Relaxed structures: Pm-3m Ca3SnO(100) on I4/mmm Sr4As2O(001)

2 cells of Ca3SnO(100) on 2 of Sr4As2O(001), with [001] along [010]; the film is strained by +0.6% and +0.6% in the plane and −0.1% along its normal. The learned potential PET-MAD placed the film on the substrate, for up to three pairs of terminations. DFT then relaxed up to 6 Å on each side of the interface, with the rest of the substrate held and the rest of the film rigid, and the same atoms of each slab alone.

The interface (12 As, 30 Ca, 16 O, 10 Sn and 24 Sr atoms), relaxed in r2SCAN+rVV10:
92
Lattice="4.8388 0 0 0 9.6777 0 0 0 61.44" pbc="T T F"
Sr 0.001 0.007 6.83
Sr 0.001 4.846 6.83
As 2.416 2.415 7.363
As 2.416 7.254 7.363
O 0 4.838 9.434
O 0 9.676 9.434
Sr 2.418 0 9.56
Sr 4.836 2.42 9.563
Sr 2.418 4.838 9.56
Sr 4.836 7.259 9.563
As 2.419 2.419 11.819
As 2.419 7.258 11.819
Sr 0 0 12.429
Sr 0 4.839 12.429
Sr 2.419 2.419 14.931
Sr 2.419 7.258 14.931
As 0 0 15.54
As 0 4.839 15.54
Sr 2.419 0 17.755
Sr 0 2.419 17.755
O 2.419 2.419 17.755
Sr 2.419 4.839 17.755
Sr 0 7.258 17.755
O 2.419 7.258 17.755
As 0 0 19.97
As 0 4.839 19.97
Sr 2.419 2.419 20.58
Sr 2.419 7.258 20.58
Sr 0 0 23.082
Sr 0 4.839 23.082
As 2.419 2.419 23.692
As 2.419 7.258 23.692
Sr 0 2.401 25.792
O 0.015 4.832 25.784
Sr 2.434 4.876 25.814
Sr 4.823 7.274 26.077
Sr 2.401 9.634 26.053
O 4.821 0.021 26.184
As 2.457 2.479 28.079
As 2.393 7.14 28.268
Sr 0.112 4.625 28.465
Sr 4.734 0.351 28.868
O 0.322 4.573 30.81
Ca 2.67 3.938 30.909
Ca 0.51 6.758 31.008
Sn 2.842 6.869 33.139
Ca 0.314 4.207 33.161
Ca 0.373 9.483 33.235
Sn 2.785 1.953 33.31
Ca 0.378 6.838 35.496
O 0.369 4.422 35.587
Ca 2.784 4.442 35.571
Ca 2.792 9.245 35.6
O 0.373 9.268 35.586
Ca 0.371 2.013 35.672
Sn 2.789 2.007 37.973
Ca 0.37 4.426 37.973
Sn 2.789 6.846 37.973
Ca 0.37 9.265 37.973
Ca 0.37 2.007 40.374
O 0.37 4.426 40.374
Ca 2.789 4.426 40.374
Ca 0.37 6.846 40.374
O 0.37 9.265 40.374
Ca 2.789 9.265 40.374
Sn 2.789 2.007 42.776
Ca 0.37 4.426 42.776
Sn 2.789 6.846 42.776
Ca 0.37 9.265 42.776
Ca 0.37 2.007 45.177
O 0.37 4.426 45.177
Ca 2.789 4.426 45.177
Ca 0.37 6.846 45.177
O 0.37 9.265 45.177
Ca 2.789 9.265 45.177
Sn 2.789 2.007 47.578
Ca 0.37 4.426 47.578
Sn 2.789 6.846 47.578
Ca 0.37 9.265 47.578
Ca 0.369 6.846 49.856
O 0.367 9.283 49.927
O 0.367 4.412 50.007
Ca 2.787 4.41 49.995
Ca 2.787 9.284 49.954
Ca 0.368 2.005 50.086
Sn 2.784 6.83 52.169
Ca 0.366 8.966 52.344
Ca 0.367 4.707 52.403
Sn 2.785 2.007 52.502
Ca 0.365 1.77 54.558
Ca 2.777 8.828 54.596
O 0.365 9.338 54.611

The strained slab of Pm-3m Ca3SnO(100) alone (30 Ca, 10 O and 10 Sn atoms), relaxed in r2SCAN+rVV10:
50
Lattice="4.8388 0 0 0 9.6777 0 0 0 38.4" pbc="T T F"
Ca 2.799 4.012 7.405
O 0.379 4.512 7.377
Ca 0.379 6.618 7.473
Sn 2.799 6.886 9.499
Ca 0.38 4.135 9.63
Ca 0.381 9.553 9.585
Sn 2.8 1.991 9.809
Ca 0.381 6.859 11.895
Ca 2.801 4.443 12.018
O 0.382 4.452 12.042
O 0.381 9.268 11.988
Ca 2.801 9.274 11.989
Ca 0.382 2.014 12.113
Sn 2.802 2.019 14.398
Ca 0.383 4.439 14.398
Sn 2.802 6.858 14.398
Ca 0.383 9.278 14.398
Ca 0.383 2.019 16.799
O 0.383 4.439 16.799
Ca 2.802 4.439 16.799
Ca 0.383 6.858 16.799
O 0.383 9.278 16.799
Ca 2.802 9.278 16.799
Sn 2.802 2.019 19.2
Ca 0.383 4.439 19.2
Sn 2.802 6.858 19.2
Ca 0.383 9.278 19.2
Ca 0.383 2.019 21.602
O 0.383 4.439 21.602
Ca 2.802 4.439 21.602
Ca 0.383 6.858 21.602
O 0.383 9.278 21.602
Ca 2.802 9.278 21.602
Sn 2.802 2.019 24.003
Ca 0.383 4.439 24.003
Sn 2.802 6.858 24.003
Ca 0.383 9.278 24.003
Ca 0.381 6.859 26.28
O 0.38 4.424 26.432
Ca 2.8 4.423 26.42
O 0.38 9.295 26.352
Ca 2.8 9.297 26.379
Ca 0.381 2.018 26.51
Sn 2.797 6.843 28.594
Ca 0.38 4.719 28.827
Ca 0.379 8.978 28.768
Sn 2.797 2.02 28.926
Ca 0.377 1.783 30.983
Ca 2.79 8.841 31.021
O 0.377 9.35 31.036
